Relaxed structures from a DFT study of the reaction O-Hf(C5H5)(NMe2)2* + H2O → O-Hf(C5H5)(NMe2)(OH)* + HNMe2 (co-reactant's ligand exchange; following O-H* + HfCp(NMe2)3 → O-Hf(C5H5)(NMe2)2* + HNMe2; the grafted Hf is bonded to one O of the surface) on amorphous Ta2O5 with 4.7 OH per nm²

They can include metastable forms and reference structures, such as a clean host or a free molecule. Learned potentials proposed many of the starting structures, and made any amorphous part.

A slab (C9H30HfN2O67Ta24), relaxed in r2SCAN+rVV10 with the first 49 atoms held:
133
Lattice="11.1278 0 0 -0.443 11.4116 0 0 0 30" pbc="T T F"
H 3.724 9.519 6
H 2.882 7.387 6.176
O 2.842 9.295 6.318
O 2.924 6.495 6.567
H 0.595 9.244 6.573
H 1.854 0.684 7.546
O 0.745 9.534 7.479
H 6.773 5.905 7.679
O 9.882 7.999 7.74
O 7.698 6.181 7.752
O 4.599 10.292 7.785
O 2.536 0.328 8.125
O 4.84 5.154 8.054
Ta 2.679 9.712 8.248
Ta 3.183 6.081 8.387
O 7.596 0.341 8.471
O 9.711 10.951 8.577
H 5.228 4.592 8.747
O 1.61 5.16 8.701
O 10.525 2.332 8.774
O 10.202 5.142 8.752
Ta 9.133 6.652 8.841
O 3.209 7.957 8.753
Ta 5.841 0.005 9.033
O 1.934 2.64 8.963
Ta 10.502 9.309 9.037
O 4.866 1.625 9.154
Ta 9.224 1.087 9.33
Ta 0.372 3.85 9.551
O 7.918 2.576 9.663
O 1.227 9.526 9.707
Ta 3.028 1.444 9.814
O 8.508 8.423 9.819
O 3.427 10.754 9.916
O -0.254 7.551 10.128
O 3.652 5.792 10.381
O 8.093 5.994 10.474
O 5.946 4.169 10.618
O 5.814 10.594 10.649
Ta 7.89 4.029 10.814
O 9.86 3.814 10.904
O 9.649 0.663 11.041
O 5.704 8.032 10.97
O 10.435 9.963 11.014
O 1.763 1.004 11.234
O 3.557 2.826 11.165
O 1.224 3.877 11.188
Ta 7.494 7.897 11.373
O 2.809 8.551 11.393
Ta 4.316 4.61 11.556
Ta 0.807 8.398 11.563
Ta 4.368 9.519 11.557
Ta -0.211 11.376 12.233
O 1.285 6.785 12.481
O 7.669 9.371 12.517
O 3.822 11.191 12.514
O -0.038 2.002 12.588
O 8.004 3.497 12.58
Ta 1.952 2.713 12.71
O 10.206 8.058 12.694
O 0.995 9.957 12.728
O 2.904 4.622 12.947
O 5.361 5.512 12.891
Ta 10.03 3.577 12.963
O 9.942 5.407 13.001
O 7.679 6.796 13.009
O 4.834 8.947 13.295
O 3.591 2.315 13.672
O 9.703 11.016 13.684
O 1.683 0.853 13.751
O 0.773 3.908 13.822
Ta 3.549 0.408 14.078
Ta 1.73 5.804 14.115
Ta 9.621 7.021 14.077
O 7.285 0.166 14.158
Ta 8.137 10.19 14.244
Ta 6.488 5.893 14.333
O 2.967 7.194 14.556
O 9.388 3.142 14.753
O 0.112 6.605 14.938
O 8.667 8.465 14.962
O 3.024 10.072 14.963
Ta 4.155 8.544 15.06
O 6.326 4.193 15.204
O 8.323 5.671 15.181
O 4.923 0.814 15.426
O 5.583 7.084 15.35
H 11.023 1.35 15.459
O 6.016 9.627 15.546
O 2.303 4.986 15.769
Ta 8.049 3.757 15.897
Ta 6.652 0.37 16.006
H 2.109 4.102 16.087
H 1.119 10.765 16.106
O 8.192 10.874 16.182
H 6.366 9.138 16.307
C 0.225 1.099 16.454
O 7.426 2.061 16.462
C 1.121 0.06 16.793
O 3.892 8.571 17.026
H 9.229 7.251 17.155
H 0.475 7.402 17.163
H 3.55 9.398 17.38
H 1.272 8.922 17.528
O 8.638 4.34 17.609
C 10.928 1.717 17.656
H 10.243 2.548 17.746
Hf 9.569 10.81 17.708
H 8.945 5.239 17.769
C 0.47 8.26 17.843
N 10.318 8.938 17.819
O 5.811 11.188 17.751
H 8.251 8.478 17.942
C 9.231 7.988 17.97
H 5.191 8.356 18.049
C 1.257 0.046 18.207
H 6.022 10.379 18.253
O 6.056 8.583 18.474
C 0.449 1.073 18.738
H 1.414 10.772 18.787
H 8.306 1.511 18.886
H 9.297 7.45 18.931
H 0.707 7.888 18.851
H 6.199 7.964 19.193
N 8.483 10.973 19.423
C 8.326 0.843 19.751
H 0.327 1.312 19.783
H 7.284 0.722 20.072
H 8.969 9.152 20.349
H 8.874 1.35 20.562
C 8.466 10.093 20.569
H 7.435 9.868 20.883
H 8.972 10.548 21.435

A slab (C9H30HfN2O67Ta24), relaxed in r2SCAN+rVV10 with the first 49 atoms held:
133
Lattice="11.1278 0 0 -0.443 11.4116 0 0 0 30" pbc="T T F"
H 3.724 9.519 6
H 2.882 7.387 6.176
O 2.842 9.295 6.318
O 2.924 6.495 6.567
H 0.595 9.244 6.573
H 1.854 0.684 7.546
O 0.745 9.534 7.479
H 6.773 5.905 7.679
O 9.882 7.999 7.74
O 7.698 6.181 7.752
O 4.599 10.292 7.785
O 2.536 0.328 8.125
O 4.84 5.154 8.054
Ta 2.679 9.712 8.248
Ta 3.183 6.081 8.387
O 7.596 0.341 8.471
O 9.711 10.951 8.577
H 5.228 4.592 8.747
O 1.61 5.16 8.701
O 10.525 2.332 8.774
O 10.202 5.142 8.752
Ta 9.133 6.652 8.841
O 3.209 7.957 8.753
Ta 5.841 0.005 9.033
O 1.934 2.64 8.963
Ta 10.502 9.309 9.037
O 4.866 1.625 9.154
Ta 9.224 1.087 9.33
Ta 0.372 3.85 9.551
O 7.918 2.576 9.663
O 1.227 9.526 9.707
Ta 3.028 1.444 9.814
O 8.508 8.423 9.819
O 3.427 10.754 9.916
O -0.254 7.551 10.128
O 3.652 5.792 10.381
O 8.093 5.994 10.474
O 5.946 4.169 10.618
O 5.814 10.594 10.649
Ta 7.89 4.029 10.814
O 9.86 3.814 10.904
O 9.649 0.663 11.041
O 5.704 8.032 10.97
O 10.435 9.963 11.014
O 1.763 1.004 11.234
O 3.557 2.826 11.165
O 1.224 3.877 11.188
Ta 7.494 7.897 11.373
O 2.809 8.551 11.393
Ta 0.81 8.426 11.545
Ta 4.327 4.604 11.55
Ta 4.379 9.52 11.605
Ta -0.217 11.402 12.218
O 1.235 6.753 12.411
O 7.715 9.376 12.495
O 3.796 11.203 12.532
O -0.04 2.015 12.556
O 7.985 3.519 12.578
Ta 1.946 2.707 12.713
O 10.231 8.075 12.718
O 0.973 9.971 12.737
O 5.391 5.452 12.907
Ta 10.014 3.558 12.985
O 2.916 4.603 12.969
O 9.98 5.404 13.02
O 7.715 6.799 12.999
O 4.855 8.979 13.335
O 3.564 2.301 13.694
O 9.663 11.125 13.675
O 1.645 0.86 13.757
O 0.78 3.893 13.837
Ta 1.715 5.82 14.016
Ta 3.501 0.383 14.104
Ta 9.656 7.002 14.082
Ta 8.181 10.16 14.218
O 6.612 11.209 14.232
Ta 6.533 5.9 14.322
O 3.033 7.147 14.266
O 9.363 3.092 14.699
O 2.921 10.039 14.938
O 0.155 6.645 14.957
O 8.681 8.47 14.96
Ta 4.043 8.512 15.098
O 8.375 5.679 15.189
O 5.659 7.173 15.237
H 0.256 10.215 15.235
O 6.378 4.238 15.292
O 4.814 0.817 15.512
H 2.838 4.449 15.938
O 2.189 5.155 15.851
H 11.031 1.263 15.973
Ta 8.091 3.78 15.981
Ta 6.543 0.323 16.059
O 7.435 2.012 16.217
O 5.381 9.702 16.158
C 0.265 10.613 16.238
O 8.074 10.762 16.178
H 10.958 4.326 16.282
C 0.31 0.505 16.629
H 3.047 6.962 16.836
O 3.418 7.858 16.808
O 10.196 4.121 16.851
H 5.342 9.488 17.099
H 7.842 7.253 17.25
H 1.126 8.928 17.385
C 0.719 9.927 17.384
H 10.199 4.745 17.588
H 10.43 6.769 17.587
Hf 9.374 10.383 17.691
O 7.95 4.296 17.846
H 7.279 8.823 17.805
O 6.45 0.059 17.94
C 0.512 0.614 18.028
C 7.942 7.984 18.059
N 9.319 8.443 18.218
H 7.094 4.184 18.271
H 8.97 1.816 18.53
C 10.215 7.348 18.499
C 0.592 10.792 18.494
H 6.823 11.296 18.496
H 0.305 1.484 18.631
H 0.038 7.711 18.886
H 7.561 7.54 18.988
H 9.779 6.67 19.246
N 8.365 11.262 19.291
C 8.801 1.298 19.475
H 0.848 10.559 19.518
H 7.83 1.64 19.859
H 9.574 1.619 20.189
H 8.104 9.512 20.431
C 8.106 10.594 20.56
H 7.133 10.898 20.97
H 8.87 10.846 21.31

A slab (C9H28HfN2O66Ta24), relaxed in r2SCAN+rVV10 with the first 49 atoms held:
130
Lattice="11.1278 0 0 -0.443 11.4116 0 0 0 30" pbc="T T F"
H 3.724 9.519 6
H 2.882 7.387 6.176
O 2.842 9.295 6.318
O 2.924 6.495 6.567
H 0.595 9.244 6.573
H 1.854 0.684 7.546
O 0.745 9.534 7.479
H 6.773 5.905 7.679
O 9.882 7.999 7.74
O 7.698 6.181 7.752
O 4.599 10.292 7.785
O 2.536 0.328 8.125
O 4.84 5.154 8.054
Ta 2.679 9.712 8.248
Ta 3.183 6.081 8.387
O 7.596 0.341 8.471
O 9.711 10.951 8.577
H 5.228 4.592 8.747
O 1.61 5.16 8.701
O 10.525 2.332 8.774
O 10.202 5.142 8.752
Ta 9.133 6.652 8.841
O 3.209 7.957 8.753
Ta 5.841 0.005 9.033
O 1.934 2.64 8.963
Ta 10.502 9.309 9.037
O 4.866 1.625 9.154
Ta 9.224 1.087 9.33
Ta 0.372 3.85 9.551
O 7.918 2.576 9.663
O 1.227 9.526 9.707
Ta 3.028 1.444 9.814
O 8.508 8.423 9.819
O 3.427 10.754 9.916
O -0.254 7.551 10.128
O 3.652 5.792 10.381
O 8.093 5.994 10.474
O 5.946 4.169 10.618
O 5.814 10.594 10.649
Ta 7.89 4.029 10.814
O 9.86 3.814 10.904
O 9.649 0.663 11.041
O 5.704 8.032 10.97
O 10.435 9.963 11.014
O 1.763 1.004 11.234
O 3.557 2.826 11.165
O 1.224 3.877 11.188
Ta 7.494 7.897 11.373
O 2.809 8.551 11.393
Ta 4.324 4.613 11.549
Ta 0.817 8.41 11.55
Ta 4.376 9.526 11.607
Ta -0.215 11.398 12.217
O 1.238 6.728 12.381
O 7.724 9.377 12.488
O 3.786 11.214 12.526
O -0.04 2.02 12.554
O 8.008 3.522 12.593
Ta 1.955 2.71 12.709
O 0.981 9.975 12.731
O 10.254 8.089 12.76
O 2.921 4.608 12.947
O 5.376 5.535 12.864
Ta 10.05 3.583 12.97
O 9.981 5.429 12.995
O 7.73 6.813 12.997
O 4.852 9.005 13.339
O 3.565 2.313 13.701
O 9.658 11.134 13.674
O 1.639 0.87 13.764
O 0.788 3.909 13.819
Ta 1.723 5.821 14.025
Ta 3.494 0.39 14.101
Ta 9.664 6.994 14.097
O 2.954 7.254 14.224
Ta 8.182 10.154 14.212
O 6.588 11.165 14.231
Ta 6.496 5.954 14.301
O 9.429 3.164 14.746
O 0.166 6.613 14.964
O 8.683 8.466 14.978
O 2.899 10.072 14.963
Ta 4.006 8.533 15.094
H 0.17 9.902 15.095
O 6.256 4.292 15.241
O 8.334 5.665 15.162
O 5.644 7.24 15.213
O 4.798 0.815 15.517
O 2.476 5.151 15.713
Ta 7.993 3.74 15.824
H 3.084 4.41 15.787
Ta 6.513 0.275 16.056
H 0.239 0.93 16.143
O 7.37 2 16.104
C 0.228 10.155 16.142
O 5.322 9.717 16.223
O 8.055 10.732 16.165
C 0.505 0.039 16.697
H 3.154 6.897 16.818
O 3.455 7.82 16.798
H 0.748 8.211 17.066
C 0.558 9.266 17.186
H 5.224 9.501 17.158
H 7.569 7.008 17.374
O 8.448 4.156 17.614
H 7.122 8.687 17.603
Hf 9.344 10.078 17.605
O 6.515 0.118 17.948
H 9.877 6.275 18.032
C 7.672 7.855 18.062
C 0.291 11.352 18.092
H 9.335 1.566 18.229
N 9.068 8.209 18.274
H 8.302 3.56 18.353
C 0.595 10.001 18.392
H 6.894 11.278 18.464
H 0.693 0.753 18.8
C 9.834 7.088 18.768
H -0.278 7.393 19.012
H 7.167 7.602 19.005
C 9.091 1.18 19.224
N 8.473 11.147 19.179
H 0.807 9.605 19.375
H 8.166 1.674 19.563
H 9.374 6.675 19.677
H 9.896 1.476 19.91
H 8.077 9.543 20.473
C 8.221 10.622 20.513
H 7.322 11.078 20.951
H 9.058 10.83 21.194

A slab (C7H23HfNO67Ta24), relaxed in r2SCAN+rVV10 with the first 49 atoms held:
123
Lattice="11.1278 0 0 -0.443 11.4116 0 0 0 30" pbc="T T F"
H 3.724 9.519 6
H 2.882 7.387 6.176
O 2.842 9.295 6.318
O 2.924 6.495 6.567
H 0.595 9.244 6.573
H 1.854 0.684 7.546
O 0.745 9.534 7.479
H 6.773 5.905 7.679
O 9.882 7.999 7.74
O 7.698 6.181 7.752
O 4.599 10.292 7.785
O 2.536 0.328 8.125
O 4.84 5.154 8.054
Ta 2.679 9.712 8.248
Ta 3.183 6.081 8.387
O 7.596 0.341 8.471
O 9.711 10.951 8.577
H 5.228 4.592 8.747
O 1.61 5.16 8.701
O 10.525 2.332 8.774
O 10.202 5.142 8.752
Ta 9.133 6.652 8.841
O 3.209 7.957 8.753
Ta 5.841 0.005 9.033
O 1.934 2.64 8.963
Ta 10.502 9.309 9.037
O 4.866 1.625 9.154
Ta 9.224 1.087 9.33
Ta 0.372 3.85 9.551
O 7.918 2.576 9.663
O 1.227 9.526 9.707
Ta 3.028 1.444 9.814
O 8.508 8.423 9.819
O 3.427 10.754 9.916
O -0.254 7.551 10.128
O 3.652 5.792 10.381
O 8.093 5.994 10.474
O 5.946 4.169 10.618
O 5.814 10.594 10.649
Ta 7.89 4.029 10.814
O 9.86 3.814 10.904
O 9.649 0.663 11.041
O 5.704 8.032 10.97
O 10.435 9.963 11.014
O 1.763 1.004 11.234
O 3.557 2.826 11.165
O 1.224 3.877 11.188
Ta 7.494 7.897 11.373
O 2.809 8.551 11.393
Ta 4.34 4.612 11.534
Ta 0.816 8.411 11.572
Ta 4.377 9.524 11.608
Ta 0.226 0.006 12.213
O 1.265 6.708 12.334
O 7.721 9.467 12.363
O -0.054 2.047 12.533
O 3.722 11.201 12.482
O 8.007 3.565 12.592
Ta 1.944 2.697 12.704
O 1.026 10.024 12.702
O 5.385 5.589 12.823
O 2.974 4.544 12.949
Ta 10.082 3.657 12.964
O 7.753 6.908 13.032
O 10.357 8.13 12.953
O 9.94 5.498 13.085
O 4.876 9.079 13.356
O 3.531 2.238 13.696
O 9.648 11.188 13.677
O 1.56 0.875 13.78
O 0.807 3.937 13.796
Ta 1.846 5.832 13.969
Ta 8.043 10.352 14.02
O 7.032 0.103 14.06
Ta 3.4 0.318 14.056
O 3.066 7.28 14.118
Ta 6.488 5.996 14.276
Ta 9.707 7.033 14.279
O 9.411 3.176 14.709
O 0.317 6.499 14.893
O 8.498 8.644 14.907
O 2.835 10.039 15.028
O 8.294 5.676 15.135
Ta 4.008 8.549 15.132
O 6.236 4.323 15.194
O 5.66 7.277 15.234
O 4.745 0.744 15.419
H 3.296 4.496 15.712
O 2.618 5.178 15.678
Ta 7.971 3.733 15.777
Ta 6.46 0.302 16.003
O 7.838 10.725 16.026
O 7.318 2.029 16.148
O 5.359 9.747 16.227
H 10.952 0.425 16.378
O 9.841 7.426 16.446
H 0.914 9.645 16.583
H 3.106 6.777 16.662
H 10.721 7.151 16.724
O 3.357 7.721 16.727
H 5.996 9.231 16.788
Hf 8.899 9.213 16.961
H 7.458 6.631 17.17
C 10.491 11.123 17.191
C 0.161 9.964 17.293
O 8.513 4.17 17.54
H 8.842 5.05 17.75
O 6.295 0.396 17.926
H 5.922 6.935 17.979
C 7.005 7.099 18.042
N 7.318 8.526 18.078
C 9.629 11.164 18.319
H 6.579 1.159 18.433
H 9.324 0.508 18.509
C -0.213 9.284 18.48
H 0.219 8.361 18.841
H 7.371 6.594 18.948
C 9.904 10.035 19.122
H 5.628 9.032 19.237
C 6.721 9.125 19.266
H 6.951 10.186 19.325
H 9.413 9.776 20.048
H 7.078 8.622 20.176

A slab (C7H23HfNO67Ta24), relaxed in r2SCAN+rVV10 with the first 49 atoms held:
123
Lattice="11.1278 0 0 -0.443 11.4116 0 0 0 30" pbc="T T F"
H 3.724 9.519 6
H 2.882 7.387 6.176
O 2.842 9.295 6.318
O 2.924 6.495 6.567
H 0.595 9.244 6.573
H 1.854 0.684 7.546
O 0.745 9.534 7.479
H 6.773 5.905 7.679
O 9.882 7.999 7.74
O 7.698 6.181 7.752
O 4.599 10.292 7.785
O 2.536 0.328 8.125
O 4.84 5.154 8.054
Ta 2.679 9.712 8.248
Ta 3.183 6.081 8.387
O 7.596 0.341 8.471
O 9.711 10.951 8.577
H 5.228 4.592 8.747
O 1.61 5.16 8.701
O 10.525 2.332 8.774
O 10.202 5.142 8.752
Ta 9.133 6.652 8.841
O 3.209 7.957 8.753
Ta 5.841 0.005 9.033
O 1.934 2.64 8.963
Ta 10.502 9.309 9.037
O 4.866 1.625 9.154
Ta 9.224 1.087 9.33
Ta 0.372 3.85 9.551
O 7.918 2.576 9.663
O 1.227 9.526 9.707
Ta 3.028 1.444 9.814
O 8.508 8.423 9.819
O 3.427 10.754 9.916
O -0.254 7.551 10.128
O 3.652 5.792 10.381
O 8.093 5.994 10.474
O 5.946 4.169 10.618
O 5.814 10.594 10.649
Ta 7.89 4.029 10.814
O 9.86 3.814 10.904
O 9.649 0.663 11.041
O 5.704 8.032 10.97
O 10.435 9.963 11.014
O 1.763 1.004 11.234
O 3.557 2.826 11.165
O 1.224 3.877 11.188
Ta 7.494 7.897 11.373
O 2.809 8.551 11.393
Ta 4.34 4.614 11.535
Ta 0.808 8.418 11.571
Ta 4.377 9.517 11.61
Ta 0.223 0.011 12.213
O 1.262 6.723 12.348
O 7.71 9.47 12.363
O -0.046 2.052 12.534
O 3.722 11.187 12.488
O 8.015 3.559 12.592
Ta 1.952 2.697 12.704
O 1.019 10.025 12.708
O 5.38 5.598 12.819
O 2.971 4.54 12.943
O 10.329 8.131 12.92
Ta 10.084 3.658 12.965
O 7.743 6.904 13.03
O 9.943 5.495 13.074
O 4.869 9.057 13.36
O 3.54 2.22 13.677
O 9.638 11.2 13.671
O 1.556 0.873 13.789
O 0.821 3.933 13.824
Ta 1.85 5.833 13.965
Ta 8.034 10.36 14.015
O 7.015 0.102 14.06
Ta 3.394 0.307 14.057
O 3.11 7.214 14.157
Ta 6.484 5.988 14.277
Ta 9.697 7.039 14.264
O 9.421 3.172 14.711
O 0.297 6.535 14.864
O 8.501 8.657 14.899
O 2.847 10.013 15.018
O 8.295 5.673 15.125
O 6.249 4.305 15.173
Ta 4.032 8.537 15.151
O 5.686 7.277 15.254
O 4.731 0.734 15.429
O 2.567 5.25 15.733
Ta 7.974 3.731 15.772
Ta 6.454 0.307 16.005
O 7.832 10.732 16.022
H 2.325 4.413 16.136
O 7.323 2.024 16.153
O 5.363 9.743 16.236
H 10.957 0.418 16.322
O 9.822 7.42 16.449
H 0.914 9.634 16.529
H 3.092 6.784 16.679
H 10.708 7.151 16.709
O 3.361 7.725 16.742
H 6.007 9.237 16.8
Hf 8.904 9.221 16.949
C 10.506 11.126 17.143
H 7.449 6.644 17.174
C 0.174 9.965 17.246
O 8.509 4.188 17.533
H 8.777 5.09 17.738
O 6.286 0.396 17.928
H 5.933 6.946 18.018
C 7.017 7.113 18.056
N 7.327 8.54 18.08
C 9.659 11.18 18.282
H 6.578 1.157 18.434
C -0.186 9.298 18.445
H 9.358 0.527 18.475
H 0.247 8.377 18.808
H 7.404 6.611 18.956
C 9.941 10.057 19.092
H 5.652 9.048 19.259
C 6.744 9.144 19.272
H 6.972 10.206 19.323
H 9.461 9.809 20.027
H 7.115 8.647 20.18

A slab (C7H23HfNO67Ta24), relaxed in r2SCAN+rVV10 with the first 49 atoms held:
123
Lattice="11.1278 0 0 -0.443 11.4116 0 0 0 30" pbc="T T F"
H 3.724 9.519 6
H 2.882 7.387 6.176
O 2.842 9.295 6.318
O 2.924 6.495 6.567
H 0.595 9.244 6.573
H 1.854 0.684 7.546
O 0.745 9.534 7.479
H 6.773 5.905 7.679
O 9.882 7.999 7.74
O 7.698 6.181 7.752
O 4.599 10.292 7.785
O 2.536 0.328 8.125
O 4.84 5.154 8.054
Ta 2.679 9.712 8.248
Ta 3.183 6.081 8.387
O 7.596 0.341 8.471
O 9.711 10.951 8.577
H 5.228 4.592 8.747
O 1.61 5.16 8.701
O 10.525 2.332 8.774
O 10.202 5.142 8.752
Ta 9.133 6.652 8.841
O 3.209 7.957 8.753
Ta 5.841 0.005 9.033
O 1.934 2.64 8.963
Ta 10.502 9.309 9.037
O 4.866 1.625 9.154
Ta 9.224 1.087 9.33
Ta 0.372 3.85 9.551
O 7.918 2.576 9.663
O 1.227 9.526 9.707
Ta 3.028 1.444 9.814
O 8.508 8.423 9.819
O 3.427 10.754 9.916
O -0.254 7.551 10.128
O 3.652 5.792 10.381
O 8.093 5.994 10.474
O 5.946 4.169 10.618
O 5.814 10.594 10.649
Ta 7.89 4.029 10.814
O 9.86 3.814 10.904
O 9.649 0.663 11.041
O 5.704 8.032 10.97
O 10.435 9.963 11.014
O 1.763 1.004 11.234
O 3.557 2.826 11.165
O 1.224 3.877 11.188
Ta 7.494 7.897 11.373
O 2.809 8.551 11.393
Ta 0.815 8.426 11.545
Ta 4.33 4.616 11.555
Ta 4.381 9.506 11.614
Ta 0.225 0.001 12.203
O 1.236 6.759 12.409
O -0.056 2.039 12.539
O 7.72 9.392 12.466
O 3.725 11.178 12.511
O 8.01 3.517 12.592
Ta 1.947 2.712 12.709
O 10.233 8.106 12.726
O 1.007 10 12.715
O 5.369 5.524 12.897
Ta 10.042 3.6 12.975
O 2.928 4.576 12.957
O 9.974 5.442 12.972
O 7.703 6.814 12.998
O 4.81 8.992 13.351
O 3.535 2.224 13.671
O 9.693 11.107 13.684
O 1.553 0.866 13.766
O 0.795 3.919 13.844
Ta 1.743 5.822 14.019
Ta 3.373 0.304 14.063
Ta 9.659 7.012 14.072
O 6.587 11.226 14.079
O 3.082 7.13 14.224
Ta 8.201 10.159 14.187
Ta 6.478 5.976 14.341
O 9.435 3.18 14.75
O 0.153 6.654 14.915
O 8.654 8.48 14.948
O 2.861 10.014 15.016
O 8.339 5.678 15.153
Ta 3.994 8.5 15.153
O 6.25 4.364 15.332
O 5.694 7.306 15.28
O 4.724 0.75 15.443
H 10.899 1.286 15.514
Ta 6.482 0.319 15.834
Ta 8.019 3.785 15.85
O 2.347 5.259 15.815
O 7.33 2.003 16.011
O 7.99 10.826 16.07
O 5.387 9.737 16.183
H -0.174 10.143 16.184
H 1.92 4.543 16.292
C 11.082 0.919 16.51
H 6.076 9.16 16.541
H 3.001 6.845 16.782
O 3.351 7.757 16.777
C -0.236 10.979 16.867
H 8.585 8.569 17.509
O 8.527 3.982 17.61
C -0.031 1.687 17.691
H 10.905 2.747 17.762
Hf 9.106 0.137 17.887
O 6.748 0.233 17.854
H 8.601 3.157 18.241
H 6.029 10.838 18.303
C -0.059 10.922 18.266
C 8.614 8.602 18.603
C 0.216 0.816 18.782
H 0.148 10.031 18.841
O 8.551 1.825 18.925
H 9.602 8.234 18.92
H 7.867 7.89 18.979
H 7.597 1.758 19.063
N 8.348 9.943 19.093
H 0.255 1.101 19.822
C 8.449 10.022 20.536
H 9.446 9.721 20.894
H 8.262 11.041 20.883
H 7.717 9.362 21.021

A slab (C7H23HfNO67Ta24), relaxed in r2SCAN+rVV10 with the first 49 atoms held:
123
Lattice="11.1278 0 0 -0.443 11.4116 0 0 0 30" pbc="T T F"
H 3.724 9.519 6
H 2.882 7.387 6.176
O 2.842 9.295 6.318
O 2.924 6.495 6.567
H 0.595 9.244 6.573
H 1.854 0.684 7.546
O 0.745 9.534 7.479
H 6.773 5.905 7.679
O 9.882 7.999 7.74
O 7.698 6.181 7.752
O 4.599 10.292 7.785
O 2.536 0.328 8.125
O 4.84 5.154 8.054
Ta 2.679 9.712 8.248
Ta 3.183 6.081 8.387
O 7.596 0.341 8.471
O 9.711 10.951 8.577
H 5.228 4.592 8.747
O 1.61 5.16 8.701
O 10.525 2.332 8.774
O 10.202 5.142 8.752
Ta 9.133 6.652 8.841
O 3.209 7.957 8.753
Ta 5.841 0.005 9.033
O 1.934 2.64 8.963
Ta 10.502 9.309 9.037
O 4.866 1.625 9.154
Ta 9.224 1.087 9.33
Ta 0.372 3.85 9.551
O 7.918 2.576 9.663
O 1.227 9.526 9.707
Ta 3.028 1.444 9.814
O 8.508 8.423 9.819
O 3.427 10.754 9.916
O -0.254 7.551 10.128
O 3.652 5.792 10.381
O 8.093 5.994 10.474
O 5.946 4.169 10.618
O 5.814 10.594 10.649
Ta 7.89 4.029 10.814
O 9.86 3.814 10.904
O 9.649 0.663 11.041
O 5.704 8.032 10.97
O 10.435 9.963 11.014
O 1.763 1.004 11.234
O 3.557 2.826 11.165
O 1.224 3.877 11.188
Ta 7.494 7.897 11.373
O 2.809 8.551 11.393
Ta 4.328 4.609 11.544
Ta 0.804 8.421 11.545
Ta 4.375 9.523 11.605
Ta -0.199 11.401 12.221
O 1.212 6.758 12.393
O 7.663 9.402 12.489
O 3.805 11.223 12.526
O -0.03 2.024 12.578
O 8.013 3.516 12.588
Ta 1.963 2.713 12.722
O 10.162 8.074 12.69
O 0.952 9.958 12.756
O 2.921 4.601 12.939
O 5.369 5.515 12.872
Ta 10.043 3.583 12.985
O 10.001 5.423 12.991
O 7.691 6.839 12.998
O 4.843 9.007 13.333
O 3.596 2.321 13.688
O 9.675 11.164 13.696
O 1.68 0.869 13.771
O 0.809 3.913 13.851
Ta 1.761 5.835 14
Ta 3.555 0.42 14.111
Ta 9.659 6.996 14.08
Ta 8.131 10.264 14.134
O 7.155 0.066 14.186
O 3.077 7.147 14.186
Ta 6.472 5.952 14.316
O 9.405 3.191 14.757
O 0.171 6.683 14.909
O 2.884 10.066 14.943
O 8.766 8.553 15.011
O 8.32 5.684 15.069
Ta 3.996 8.548 15.106
O 6.278 4.315 15.303
O 5.677 7.27 15.253
O 4.863 0.791 15.527
H 0.557 9.921 15.499
O 2.359 5.282 15.806
Ta 8.02 3.798 15.895
Ta 6.609 0.331 16.107
O 5.332 9.739 16.094
O 7.881 10.545 16.107
H 10.613 0.575 16.288
O 7.426 2.054 16.333
H 1.99 4.519 16.257
C 0.185 10.092 16.5
H 3.065 6.85 16.721
O 3.354 7.784 16.738
H 5.793 9.226 16.767
C 10.529 11.19 16.923
H 10.438 6.842 17.07
Hf 9.121 9.125 17.135
O 9.534 7.118 17.258
H 6.963 7.706 17.327
O 8.612 4.529 17.509
H 8.893 5.485 17.53
H 1.016 8.366 17.628
C 0.417 9.264 17.627
O 6.182 11.399 17.973
H 6.754 10.693 18.347
C 10.243 11.025 18.295
C 6.891 7.997 18.391
H 5.84 8.266 18.575
N 7.814 9.08 18.717
C -0.251 9.833 18.734
H 10.078 0.276 18.894
H 7.112 7.083 18.959
H -0.282 9.424 19.733
C 7.826 9.352 20.14
H 8.495 10.182 20.363
H 6.825 9.62 20.504
H 8.159 8.476 20.713
